Relaxed structures from a DFT study of these cases:
- trimethoxy(propyl)silane adsorbed on Cu2O(100) with 5.6 bridging OH per nm² (a model of copper's native oxide)
- the reaction O-H* + Si(nPr)(OMe)3 → O-Si(nPr)(OMe)2* + MeOH (Si(nPr)(OMe)3 = trimethoxy(propyl)silane) on Cu2O(100) with 5.6 bridging OH per nm² (a model of copper's native oxide)
- the reaction Si(nPr)(OMe)3 → Si(nPr)(OMe)2* + OMe* (Si(nPr)(OMe)3 = trimethoxy(propyl)silane) on Cu2O(100) with 5.6 bridging OH per nm² (a model of copper's native oxide)

They can include metastable forms and reference structures, such as a clean host or a free molecule. Learned potentials proposed many of the starting structures, and made any amorphous part.

A slab (C6Cu64H32O43Si), relaxed in r2SCAN+rVV10 with the first 56 atoms held:
146
Lattice="11.9648 0 0 0 11.9648 0 0 0 32.5" pbc="T T F"
H 2.984 0.804 6.008
H 8.967 0.816 6.012
H 5.975 3.802 6.002
H 11.955 3.81 6.005
H 2.991 6.791 6.003
H 8.97 6.787 6
H -0.001 9.783 6.015
H 5.982 9.79 6.003
O 5.976 2.989 6.521
O 11.957 2.994 6.521
O 2.989 5.976 6.522
O 8.971 5.975 6.521
O 5.98 8.975 6.521
O 11.962 8.967 6.53
O 2.984 11.954 6.526
O 8.966 11.963 6.525
Cu 1.565 0.014 7.71
Cu 4.402 0.014 7.711
Cu 7.549 0.019 7.712
Cu 10.384 0.017 7.71
Cu 1.411 3.013 7.706
Cu 4.558 3.011 7.706
Cu 7.394 3.013 7.707
Cu 10.54 3.014 7.707
Cu 1.57 6.001 7.706
Cu 4.406 5.999 7.708
Cu 7.552 5.999 7.706
Cu 10.388 6.001 7.708
Cu 1.416 8.988 7.714
Cu 4.563 8.997 7.706
Cu 7.397 8.995 7.708
Cu 10.542 8.988 7.713
O 5.975 0.001 8.656
O 2.984 2.988 8.651
O 8.967 2.99 8.653
O 5.98 5.982 8.652
O 11.962 5.983 8.652
O 2.992 8.972 8.655
O 8.968 8.971 8.656
O 11.957 11.963 8.655
Cu 2.983 1.487 9.714
Cu 5.978 1.505 9.71
Cu 8.969 1.488 9.714
Cu 11.958 1.503 9.708
Cu 2.985 4.491 9.708
Cu 5.98 4.481 9.716
Cu 8.97 4.493 9.71
Cu 11.96 4.482 9.714
Cu 2.989 7.469 9.715
Cu 5.978 7.486 9.708
Cu 8.969 7.469 9.718
Cu 11.961 7.485 9.71
Cu 2.986 10.476 9.71
Cu 5.977 10.464 9.718
Cu 8.969 10.476 9.71
Cu 11.958 10.46 9.715
O 6.013 2.991 10.79
O 11.937 2.99 10.786
O 2.995 5.977 10.785
O 8.96 5.977 10.796
O 5.968 8.97 10.791
O 11.95 8.97 10.792
O 2.982 11.961 10.794
O 8.995 11.962 10.791
Cu 1.479 2.952 11.833
Cu 4.514 2.961 11.848
Cu 1.491 5.977 11.843
Cu 7.494 2.991 11.88
Cu 10.471 2.988 11.893
Cu 4.493 5.976 11.852
Cu 7.474 5.977 11.881
Cu 10.455 5.971 11.867
Cu 1.475 8.999 11.87
Cu 4.482 8.996 11.873
Cu 7.462 8.966 11.862
Cu 10.457 8.965 11.862
Cu 1.503 11.954 11.888
Cu 4.491 11.959 11.85
Cu 7.505 11.962 11.863
Cu 10.477 11.961 11.881
O 5.997 0.002 12.911
O 2.993 2.906 12.873
O -0.001 5.965 12.918
O 5.971 5.98 12.941
O 2.977 9.04 12.928
O 8.959 8.966 12.927
O 0.006 -0.001 12.957
O 8.981 2.987 12.965
Cu 3.013 4.487 13.793
Cu 2.999 7.435 13.811
Cu 3.078 1.381 13.884
Cu 9 1.408 13.899
Cu 0.06 1.572 13.899
Cu 6.025 1.566 13.872
Cu 0.09 4.389 13.863
Cu 5.995 4.402 13.881
Cu 8.996 4.566 13.899
Cu 8.995 7.394 13.876
Cu 11.945 7.545 13.861
Cu 6.003 7.564 13.872
Cu 6.032 10.403 13.871
Cu 11.929 10.392 13.904
Cu 8.986 10.54 13.875
Cu 3.072 10.581 13.917
O 3.103 5.951 14.884
O 11.822 8.954 15.041
O 3.135 0.015 15.128
O 0.133 2.993 15.086
O 6.002 2.977 15.065
O 9.007 5.987 15.082
O 6.017 8.988 15.059
O 8.978 11.949 15.077
H 1.002 2.975 15.508
H 9.855 5.996 15.544
H 4.003 0.024 15.553
H 6.829 2.99 15.564
H 2.41 5.956 15.569
H 6.842 8.973 15.561
H 9.803 11.934 15.577
H 0.577 8.942 15.701
H 6.308 6.189 16.276
H 4.345 7.731 16.548
H 11.809 5.197 16.749
H 11.538 6.965 16.777
H 1.566 10.953 16.901
H 4.151 5.258 17.085
O 1.521 6.31 17.119
O 1.697 8.921 17.118
C 0.108 6.132 17.247
C 6.178 5.904 17.326
H 6.592 4.9 17.445
C 4.124 7.366 17.559
C 1.935 10.234 17.632
C 4.707 5.953 17.718
Si 2.307 7.571 17.827
H 3.006 10.409 17.767
H 6.778 6.591 17.93
H 4.642 8.06 18.236
H 11.787 6.074 18.3
H 1.421 10.362 18.586
H 4.587 5.606 18.75
O 1.876 7.702 19.401
H 2.14 5.796 20.205
C 2.366 6.845 20.42
H 3.448 6.953 20.54
H 1.881 7.122 21.356

A slab (C6Cu64H32O43Si), relaxed in r2SCAN+rVV10 with the first 56 atoms held:
146
Lattice="11.9648 0 0 0 11.9648 0 0 0 32.5" pbc="T T F"
H 2.984 0.804 6.008
H 8.967 0.816 6.012
H 5.975 3.802 6.002
H 11.955 3.81 6.005
H 2.991 6.791 6.003
H 8.97 6.787 6
H -0.001 9.783 6.015
H 5.982 9.79 6.003
O 5.976 2.989 6.521
O 11.957 2.994 6.521
O 2.989 5.976 6.522
O 8.971 5.975 6.521
O 5.98 8.975 6.521
O 11.962 8.967 6.53
O 2.984 11.954 6.526
O 8.966 11.963 6.525
Cu 1.565 0.014 7.71
Cu 4.402 0.014 7.711
Cu 7.549 0.019 7.712
Cu 10.384 0.017 7.71
Cu 1.411 3.013 7.706
Cu 4.558 3.011 7.706
Cu 7.394 3.013 7.707
Cu 10.54 3.014 7.707
Cu 1.57 6.001 7.706
Cu 4.406 5.999 7.708
Cu 7.552 5.999 7.706
Cu 10.388 6.001 7.708
Cu 1.416 8.988 7.714
Cu 4.563 8.997 7.706
Cu 7.397 8.995 7.708
Cu 10.542 8.988 7.713
O 5.975 0.001 8.656
O 2.984 2.988 8.651
O 8.967 2.99 8.653
O 5.98 5.982 8.652
O 11.962 5.983 8.652
O 2.992 8.972 8.655
O 8.968 8.971 8.656
O 11.957 11.963 8.655
Cu 2.983 1.487 9.714
Cu 5.978 1.505 9.71
Cu 8.969 1.488 9.714
Cu 11.958 1.503 9.708
Cu 2.985 4.491 9.708
Cu 5.98 4.481 9.716
Cu 8.97 4.493 9.71
Cu 11.96 4.482 9.714
Cu 2.989 7.469 9.715
Cu 5.978 7.486 9.708
Cu 8.969 7.469 9.718
Cu 11.961 7.485 9.71
Cu 2.986 10.476 9.71
Cu 5.977 10.464 9.718
Cu 8.969 10.476 9.71
Cu 11.958 10.46 9.715
O 6.019 2.99 10.787
O 11.938 2.989 10.787
O 2.974 5.977 10.785
O 8.942 5.977 10.794
O 0.02 8.97 10.792
O 5.994 8.97 10.789
O 2.973 11.962 10.792
O 8.967 11.962 10.794
Cu 1.482 2.976 11.836
Cu 4.523 2.978 11.844
Cu 1.464 5.98 11.834
Cu 7.499 8.963 11.845
Cu 7.475 0.003 11.871
Cu 7.493 2.984 11.884
Cu 10.464 2.984 11.886
Cu 4.459 5.971 11.867
Cu 7.455 5.96 11.878
Cu 10.439 5.976 11.859
Cu 1.515 8.991 11.866
Cu 4.519 8.989 11.883
Cu 10.495 8.964 11.865
Cu 1.482 11.956 11.871
Cu 4.467 11.959 11.865
Cu 10.458 11.951 11.873
O 5.967 0.001 12.928
O 3.006 2.963 12.868
O 5.95 5.95 12.938
O 11.941 5.978 12.914
O 3.018 9.022 12.935
O 8.993 8.961 12.92
O 11.954 11.948 12.945
O 8.978 2.982 12.968
Cu 2.922 4.518 13.826
Cu 2.858 7.422 13.816
Cu 6.122 10.376 13.835
Cu 2.971 1.432 13.864
Cu 9.002 1.399 13.898
Cu 0.007 1.568 13.875
Cu 6.007 1.57 13.883
Cu 0.007 4.402 13.861
Cu 6.006 4.389 13.9
Cu 9.006 4.564 13.9
Cu 9.024 7.385 13.869
Cu 6.12 7.527 13.857
Cu 11.963 7.552 13.87
Cu 0.032 10.385 13.912
Cu 9.012 10.537 13.865
Cu 2.937 10.593 13.881
O 2.7 5.96 14.919
O 6.269 8.955 15.023
O 2.886 0.048 15.072
O 0.002 2.99 15.06
O 6.019 2.973 15.091
O 9.022 5.986 15.087
O 11.925 8.956 15.069
O 8.998 11.938 15.077
H 7.173 8.968 15.368
H 0.838 2.987 15.545
H 3.684 0.04 15.616
H 6.861 2.962 15.563
H 9.868 5.983 15.553
H 9.829 11.934 15.569
H 3.325 6.068 15.662
H 0.724 8.89 15.668
H 4.065 9.713 16.095
H 5.862 11.531 16.23
H 0.978 6.174 16.604
H 6.139 7.022 16.842
O 4.09 6.816 17.092
O 1.747 8.027 17.119
H 5.546 5.382 17.171
C 3.931 9.755 17.186
C 5.695 11.569 17.313
C 5.426 6.436 17.426
C 0.871 6.926 17.39
H 11.815 7.308 17.396
H 3.142 10.498 17.361
H 4.944 0.375 17.516
H 6.023 9.471 17.637
Si 3.278 8.107 17.697
C 5.242 10.21 17.834
H 6.633 11.894 17.767
H 1.096 6.478 18.361
H 5.612 6.573 18.493
H 5.128 10.252 18.923
O 3.312 7.884 19.319
H 1.575 8.751 20.072
H 3.004 9.809 20.068
C 2.661 8.779 20.21
H 2.894 8.472 21.229

A slab (C6Cu64H32O43Si), relaxed in r2SCAN+rVV10 with the first 56 atoms held:
146
Lattice="11.9648 0 0 0 11.9648 0 0 0 32.5" pbc="T T F"
H 2.984 0.804 6.008
H 8.967 0.816 6.012
H 5.975 3.802 6.002
H 11.955 3.81 6.005
H 2.991 6.791 6.003
H 8.97 6.787 6
H -0.001 9.783 6.015
H 5.982 9.79 6.003
O 5.976 2.989 6.521
O 11.957 2.994 6.521
O 2.989 5.976 6.522
O 8.971 5.975 6.521
O 5.98 8.975 6.521
O 11.962 8.967 6.53
O 2.984 11.954 6.526
O 8.966 11.963 6.525
Cu 1.565 0.014 7.71
Cu 4.402 0.014 7.711
Cu 7.549 0.019 7.712
Cu 10.384 0.017 7.71
Cu 1.411 3.013 7.706
Cu 4.558 3.011 7.706
Cu 7.394 3.013 7.707
Cu 10.54 3.014 7.707
Cu 1.57 6.001 7.706
Cu 4.406 5.999 7.708
Cu 7.552 5.999 7.706
Cu 10.388 6.001 7.708
Cu 1.416 8.988 7.714
Cu 4.563 8.997 7.706
Cu 7.397 8.995 7.708
Cu 10.542 8.988 7.713
O 5.975 0.001 8.656
O 2.984 2.988 8.651
O 8.967 2.99 8.653
O 5.98 5.982 8.652
O 11.962 5.983 8.652
O 2.992 8.972 8.655
O 8.968 8.971 8.656
O 11.957 11.963 8.655
Cu 2.983 1.487 9.714
Cu 5.978 1.505 9.71
Cu 8.969 1.488 9.714
Cu 11.958 1.503 9.708
Cu 2.985 4.491 9.708
Cu 5.98 4.481 9.716
Cu 8.97 4.493 9.71
Cu 11.96 4.482 9.714
Cu 2.989 7.469 9.715
Cu 5.978 7.486 9.708
Cu 8.969 7.469 9.718
Cu 11.961 7.485 9.71
Cu 2.986 10.476 9.71
Cu 5.977 10.464 9.718
Cu 8.969 10.476 9.71
Cu 11.958 10.46 9.715
O 5.99 2.99 10.792
O 11.955 2.991 10.788
O 2.992 5.977 10.789
O 8.996 5.978 10.794
O 5.951 8.971 10.793
O 11.933 8.97 10.79
O 3.007 11.961 10.79
O 8.973 11.962 10.789
Cu 1.519 0.022 11.864
Cu 4.501 -0.001 11.862
Cu 10.466 0.03 11.86
Cu 1.486 2.983 11.856
Cu 4.498 2.983 11.863
Cu 7.482 2.983 11.867
Cu 10.475 2.983 11.878
Cu 1.511 5.964 11.877
Cu 4.492 5.973 11.854
Cu 7.503 5.977 11.865
Cu 10.483 5.96 11.879
Cu 1.457 8.973 11.866
Cu 4.452 8.968 11.863
Cu 7.441 8.967 11.868
Cu 10.432 8.972 11.852
Cu 7.492 11.959 11.873
O 5.996 0.002 12.936
O 0.011 0.075 12.908
O 2.989 2.974 12.913
O 8.977 2.968 12.939
O 0.019 5.939 12.947
O 5.997 5.97 12.914
O 2.951 8.972 12.931
O 8.942 8.969 12.929
Cu 11.885 10.449 13.81
Cu 3.068 1.412 13.871
Cu 8.95 1.397 13.89
Cu 0.041 1.61 13.909
Cu 6.011 1.577 13.881
Cu 0.04 4.387 13.922
Cu 6.009 4.404 13.872
Cu 3.043 4.542 13.861
Cu 8.986 4.542 13.881
Cu 3.017 7.39 13.863
Cu 8.974 7.388 13.866
Cu 5.92 7.544 13.858
Cu 11.932 7.526 13.863
Cu 5.926 10.386 13.867
Cu 3.041 10.545 13.874
Cu 8.956 10.536 13.888
O 11.738 9.004 14.928
O 3.056 5.96 15.042
O 5.788 8.962 15.034
O 3.108 0 15.064
O 0.034 2.991 15.137
O 5.984 2.994 15.07
O 8.944 5.967 15.053
O 8.903 11.949 15.084
H 3.893 5.97 15.524
H 3.961 11.952 15.517
H 0.867 2.994 15.625
H 6.797 2.997 15.59
H 9.748 5.979 15.589
H 6.534 8.953 15.648
H 9.717 11.958 15.604
H 0.353 9.099 15.706
H 10.035 8.4 16.545
H 1.333 11.578 16.489
H 0.523 6.632 16.592
H 7.662 7.659 16.713
H 11.557 11.403 16.823
H 2.021 7.526 16.911
H 7.838 9.385 17.153
C 0.601 11.204 17.204
C 1.271 6.871 17.359
C 8.085 8.357 17.442
O 0.804 9.798 17.357
C 9.596 8.189 17.527
H 1.751 5.944 17.67
H 9.833 7.145 17.758
H 0.722 11.722 18.16
H 7.606 8.167 18.406
H 9.94 10.134 18.42
O 0.67 7.468 18.499
Si 0.116 8.99 18.63
C 10.234 9.09 18.591
H 9.845 8.837 19.583
H 2.572 10.186 19.604
O 0.599 9.656 20.035
C 1.971 9.736 20.401
H 2.37 8.744 20.625
H 2.046 10.359 21.292

A slab (C6Cu64H32O43Si), relaxed in r2SCAN+rVV10 with the first 56 atoms held:
146
Lattice="11.9648 0 0 0 11.9648 0 0 0 32.5" pbc="T T F"
H 2.984 0.804 6.008
H 8.967 0.816 6.012
H 5.975 3.802 6.002
H 11.955 3.81 6.005
H 2.991 6.791 6.003
H 8.97 6.787 6
H -0.001 9.783 6.015
H 5.982 9.79 6.003
O 5.976 2.989 6.521
O 11.957 2.994 6.521
O 2.989 5.976 6.522
O 8.971 5.975 6.521
O 5.98 8.975 6.521
O 11.962 8.967 6.53
O 2.984 11.954 6.526
O 8.966 11.963 6.525
Cu 1.565 0.014 7.71
Cu 4.402 0.014 7.711
Cu 7.549 0.019 7.712
Cu 10.384 0.017 7.71
Cu 1.411 3.013 7.706
Cu 4.558 3.011 7.706
Cu 7.394 3.013 7.707
Cu 10.54 3.014 7.707
Cu 1.57 6.001 7.706
Cu 4.406 5.999 7.708
Cu 7.552 5.999 7.706
Cu 10.388 6.001 7.708
Cu 1.416 8.988 7.714
Cu 4.563 8.997 7.706
Cu 7.397 8.995 7.708
Cu 10.542 8.988 7.713
O 5.975 0.001 8.656
O 2.984 2.988 8.651
O 8.967 2.99 8.653
O 5.98 5.982 8.652
O 11.962 5.983 8.652
O 2.992 8.972 8.655
O 8.968 8.971 8.656
O 11.957 11.963 8.655
Cu 2.983 1.487 9.714
Cu 5.978 1.505 9.71
Cu 8.969 1.488 9.714
Cu 11.958 1.503 9.708
Cu 2.985 4.491 9.708
Cu 5.98 4.481 9.716
Cu 8.97 4.493 9.71
Cu 11.96 4.482 9.714
Cu 2.989 7.469 9.715
Cu 5.978 7.486 9.708
Cu 8.969 7.469 9.718
Cu 11.961 7.485 9.71
Cu 2.986 10.476 9.71
Cu 5.977 10.464 9.718
Cu 8.969 10.476 9.71
Cu 11.958 10.46 9.715
O 6.007 2.988 10.795
O 11.956 2.991 10.791
O 2.941 5.976 10.789
O 8.957 5.979 10.79
O 0.009 8.97 10.789
O 5.986 8.971 10.789
O 3.019 11.962 10.791
O 8.96 11.963 10.788
Cu 10.464 0.032 11.839
Cu 4.44 5.956 11.849
Cu 7.451 5.961 11.842
Cu 1.525 8.971 11.828
Cu 1.522 0.034 11.855
Cu 1.496 2.989 11.854
Cu 4.511 2.982 11.865
Cu 7.495 2.985 11.884
Cu 10.482 3.005 11.892
Cu 1.457 5.959 11.88
Cu 10.429 5.966 11.886
Cu 4.49 8.962 11.856
Cu 7.477 8.988 11.864
Cu 10.483 8.971 11.863
Cu 4.508 11.962 11.875
Cu 7.494 11.961 11.891
O 0.002 0.083 12.89
O 3.002 2.982 12.915
O 5.949 5.923 12.897
O 3 8.967 12.924
O 8.982 8.999 12.921
O 8.989 3.002 12.966
O 11.92 5.938 12.953
O 6.001 11.956 12.957
Cu 8.819 7.414 13.836
Cu 0.147 7.538 13.825
Cu 5.92 7.501 13.837
Cu 0.176 10.465 13.794
Cu 3.05 1.416 13.875
Cu 9.077 1.426 13.903
Cu 0.081 1.616 13.894
Cu 6.008 1.561 13.905
Cu 0.086 4.374 13.902
Cu 5.984 4.368 13.876
Cu 3 4.552 13.873
Cu 8.873 4.573 13.911
Cu 2.993 7.381 13.864
Cu 5.913 10.361 13.865
Cu 3.036 10.548 13.871
Cu 9.094 10.566 13.869
O 0.451 9.011 14.873
O 8.646 6.015 15.026
O 5.817 8.918 15.018
O 3.061 0.004 15.069
O 9.163 0 15.081
O 0.155 2.989 15.135
O 5.989 2.974 15.097
O 2.982 5.964 15.07
H 3.904 0 15.54
H 10.032 0.003 15.504
H 1.034 2.973 15.537
H 6.826 2.993 15.58
H 3.817 5.97 15.554
H 6.59 8.915 15.597
H 9.33 6.127 15.711
H 11.883 9.073 15.687
H 8.663 9.126 16.163
H 0.51 6.6 16.487
H 7.028 11.141 16.458
H 11.558 5.094 16.696
O 10.461 6.802 17.009
C 11.711 6.099 17.09
C 8.577 8.907 17.24
H 7.801 8.138 17.339
O 11.354 9.331 17.359
H 1.188 10.293 17.426
C 6.915 10.833 17.502
H 6.068 10.144 17.566
Si 10.212 8.235 17.774
H 9.018 10.907 17.918
C 0.625 9.587 18.035
C 8.199 10.185 18.005
H 0.084 6.033 18.129
H 1.209 8.671 18.147
H 6.668 11.724 18.083
H 0.429 10.013 19.02
H 8.107 9.955 19.071
O 10.377 8.04 19.389
H 9.729 6.088 19.724
C 9.597 7.1 20.116
H 8.533 7.355 20.077
H 9.923 7.123 21.155

A slab (C6Cu64H32O43Si), relaxed in r2SCAN+rVV10 with the first 56 atoms held:
146
Lattice="11.9648 0 0 0 11.9648 0 0 0 32.5" pbc="T T F"
H 2.984 0.804 6.008
H 8.967 0.816 6.012
H 5.975 3.802 6.002
H 11.955 3.81 6.005
H 2.991 6.791 6.003
H 8.97 6.787 6
H -0.001 9.783 6.015
H 5.982 9.79 6.003
O 5.976 2.989 6.521
O 11.957 2.994 6.521
O 2.989 5.976 6.522
O 8.971 5.975 6.521
O 5.98 8.975 6.521
O 11.962 8.967 6.53
O 2.984 11.954 6.526
O 8.966 11.963 6.525
Cu 1.565 0.014 7.71
Cu 4.402 0.014 7.711
Cu 7.549 0.019 7.712
Cu 10.384 0.017 7.71
Cu 1.411 3.013 7.706
Cu 4.558 3.011 7.706
Cu 7.394 3.013 7.707
Cu 10.54 3.014 7.707
Cu 1.57 6.001 7.706
Cu 4.406 5.999 7.708
Cu 7.552 5.999 7.706
Cu 10.388 6.001 7.708
Cu 1.416 8.988 7.714
Cu 4.563 8.997 7.706
Cu 7.397 8.995 7.708
Cu 10.542 8.988 7.713
O 5.975 0.001 8.656
O 2.984 2.988 8.651
O 8.967 2.99 8.653
O 5.98 5.982 8.652
O 11.962 5.983 8.652
O 2.992 8.972 8.655
O 8.968 8.971 8.656
O 11.957 11.963 8.655
Cu 2.983 1.487 9.714
Cu 5.978 1.505 9.71
Cu 8.969 1.488 9.714
Cu 11.958 1.503 9.708
Cu 2.985 4.491 9.708
Cu 5.98 4.481 9.716
Cu 8.97 4.493 9.71
Cu 11.96 4.482 9.714
Cu 2.989 7.469 9.715
Cu 5.978 7.486 9.708
Cu 8.969 7.469 9.718
Cu 11.961 7.485 9.71
Cu 2.986 10.476 9.71
Cu 5.977 10.464 9.718
Cu 8.969 10.476 9.71
Cu 11.958 10.46 9.715
O 6.041 2.989 10.786
O 11.933 2.991 10.785
O 3.001 5.977 10.79
O 8.985 5.977 10.795
O 5.974 8.972 10.791
O 11.961 8.97 10.795
O 2.973 11.962 10.789
O 8.93 11.962 10.793
Cu 1.486 3.014 11.818
Cu 4.539 3.003 11.833
Cu 1.453 11.949 11.824
Cu 7.512 2.982 11.888
Cu 10.47 2.982 11.896
Cu 1.516 5.991 11.875
Cu 4.505 5.98 11.855
Cu 7.501 5.985 11.877
Cu 10.476 5.988 11.872
Cu 1.487 8.941 11.876
Cu 4.493 8.951 11.88
Cu 7.462 8.971 11.869
Cu 10.465 8.972 11.865
Cu 4.459 11.951 11.872
Cu 7.45 11.95 11.886
Cu 10.425 11.956 11.86
O 3.013 3.042 12.843
O 0.014 6.003 12.936
O 5.999 5.991 12.934
O 2.993 8.904 12.939
O 8.962 8.971 12.928
O 5.947 11.941 12.95
O 11.932 11.953 12.907
O 8.989 2.975 12.984
Cu 2.901 1.479 13.784
Cu 0.039 1.576 13.836
Cu 2.881 10.497 13.836
Cu 8.994 1.393 13.916
Cu 6 1.556 13.883
Cu 0.063 4.424 13.869
Cu 6.036 4.408 13.868
Cu 3.068 4.562 13.858
Cu 9.013 4.563 13.905
Cu 3.068 7.332 13.883
Cu 8.999 7.402 13.88
Cu 6.005 7.562 13.891
Cu 11.953 7.558 13.913
Cu 5.975 10.374 13.905
Cu 11.919 10.375 13.86
Cu 8.992 10.532 13.894
O 2.643 0.03 14.861
O 0.097 2.993 15.037
O 6.026 2.989 15.054
O 3.13 5.928 15.097
O 9.002 5.992 15.079
O 5.995 8.963 15.109
O 11.847 8.98 15.068
O 8.963 11.935 15.098
H 0.951 2.979 15.489
H 6.859 2.979 15.542
H 4.005 5.91 15.508
H 9.832 6.006 15.572
H 6.845 8.968 15.57
H 9.776 11.936 15.62
H 3.085 0.048 15.727
H 0.641 9.038 15.679
H 0.398 11.944 16.253
H 3.8 8.679 16.469
H 10.589 1.89 16.739
H 2.592 7.462 16.936
O 1.913 9.399 16.974
C 2.979 8.456 17.156
C 0.309 11.674 17.316
H 4.994 10.791 17.353
H 11.46 10.936 17.37
O 3.163 11.763 17.512
C 10.58 1.547 17.777
Si 1.862 10.812 17.815
H 5.036 0.508 17.922
H 9.777 0.813 17.894
H 0.749 1.695 18.036
C 4.493 11.531 17.984
C 11.927 0.944 18.156
H 3.349 8.484 18.186
H 10.335 2.408 18.403
H 4.479 11.185 19.019
H 11.927 0.679 19.219
O 1.965 10.478 19.415
H 0.961 8.651 19.503
C 1.058 9.592 20.054
H 0.067 10.046 20.148
H 1.439 9.378 21.052

A slab (Cu64H16O40), relaxed in r2SCAN+rVV10 with the first 56 atoms held:
120
Lattice="11.9648 0 0 0 11.9648 0 0 0 32.5" pbc="T T F"
H 2.984 0.804 6.008
H 8.967 0.816 6.012
H 5.975 3.802 6.002
H 11.955 3.81 6.005
H 2.991 6.791 6.003
H 8.97 6.787 6
H -0.001 9.783 6.015
H 5.982 9.79 6.003
O 5.976 2.989 6.521
O 11.957 2.994 6.521
O 2.989 5.976 6.522
O 8.971 5.975 6.521
O 5.98 8.975 6.521
O 11.962 8.967 6.53
O 2.984 11.954 6.526
O 8.966 11.963 6.525
Cu 1.565 0.014 7.71
Cu 4.402 0.014 7.711
Cu 7.549 0.019 7.712
Cu 10.384 0.017 7.71
Cu 1.411 3.013 7.706
Cu 4.558 3.011 7.706
Cu 7.394 3.013 7.707
Cu 10.54 3.014 7.707
Cu 1.57 6.001 7.706
Cu 4.406 5.999 7.708
Cu 7.552 5.999 7.706
Cu 10.388 6.001 7.708
Cu 1.416 8.988 7.714
Cu 4.563 8.997 7.706
Cu 7.397 8.995 7.708
Cu 10.542 8.988 7.713
O 5.975 0.001 8.656
O 2.984 2.988 8.651
O 8.967 2.99 8.653
O 5.98 5.982 8.652
O 11.962 5.983 8.652
O 2.992 8.972 8.655
O 8.968 8.971 8.656
O 11.957 11.963 8.655
Cu 2.983 1.487 9.714
Cu 5.978 1.505 9.71
Cu 8.969 1.488 9.714
Cu 11.958 1.503 9.708
Cu 2.985 4.491 9.708
Cu 5.98 4.481 9.716
Cu 8.97 4.493 9.71
Cu 11.96 4.482 9.714
Cu 2.989 7.469 9.715
Cu 5.978 7.486 9.708
Cu 8.969 7.469 9.718
Cu 11.961 7.485 9.71
Cu 2.986 10.476 9.71
Cu 5.977 10.464 9.718
Cu 8.969 10.476 9.71
Cu 11.958 10.46 9.715
O 0.004 2.99 10.788
O 5.979 2.99 10.789
O 2.993 5.977 10.788
O 8.981 5.978 10.792
O 5.975 8.971 10.79
O 11.95 8.971 10.793
O 2.987 11.961 10.791
O 8.959 11.962 10.792
Cu 10.454 0.007 11.861
Cu 1.5 2.988 11.858
Cu 4.495 2.978 11.871
Cu 7.473 2.983 11.859
Cu 10.481 2.989 11.865
Cu 1.508 5.977 11.87
Cu 4.487 5.972 11.861
Cu 7.492 5.972 11.866
Cu 10.476 5.974 11.861
Cu 1.478 8.959 11.866
Cu 4.483 8.959 11.864
Cu 7.461 8.966 11.874
Cu 10.455 8.966 11.864
Cu 1.494 11.959 11.863
Cu 4.475 11.952 11.87
Cu 7.469 11.956 11.87
O 11.955 0.013 12.923
O 2.996 2.977 12.93
O 8.976 2.986 12.919
O 0.008 5.979 12.931
O 5.99 5.969 12.921
O 2.98 8.944 12.921
O 8.961 8.961 12.938
O 5.972 11.949 12.935
Cu 2.976 1.407 13.88
Cu 8.968 1.411 13.861
Cu 0.052 1.579 13.882
Cu 5.997 1.557 13.88
Cu 0.034 4.402 13.87
Cu 6.007 4.402 13.874
Cu 3.017 4.547 13.878
Cu 9.001 4.558 13.866
Cu 3 7.379 13.878
Cu 9.018 7.388 13.886
Cu 5.989 7.535 13.874
Cu 11.954 7.557 13.87
Cu 5.974 10.377 13.881
Cu 11.944 10.402 13.866
Cu 2.988 10.517 13.863
Cu 8.991 10.538 13.879
O 3.036 11.938 15.039
O 8.966 -0.001 15.057
O 0.036 2.994 15.073
O 5.969 2.984 15.052
O 2.968 5.961 15.061
O 9.015 5.966 15.068
O 0.004 8.983 15.05
O 5.935 8.951 15.053
H 9.788 0.032 15.563
H 0.866 3.025 15.566
H 6.765 2.978 15.597
H 9.847 5.935 15.556
H 3.764 5.971 15.606
H 6.723 8.958 15.609
H 11.151 8.977 15.563
H 2.26 11.907 15.611
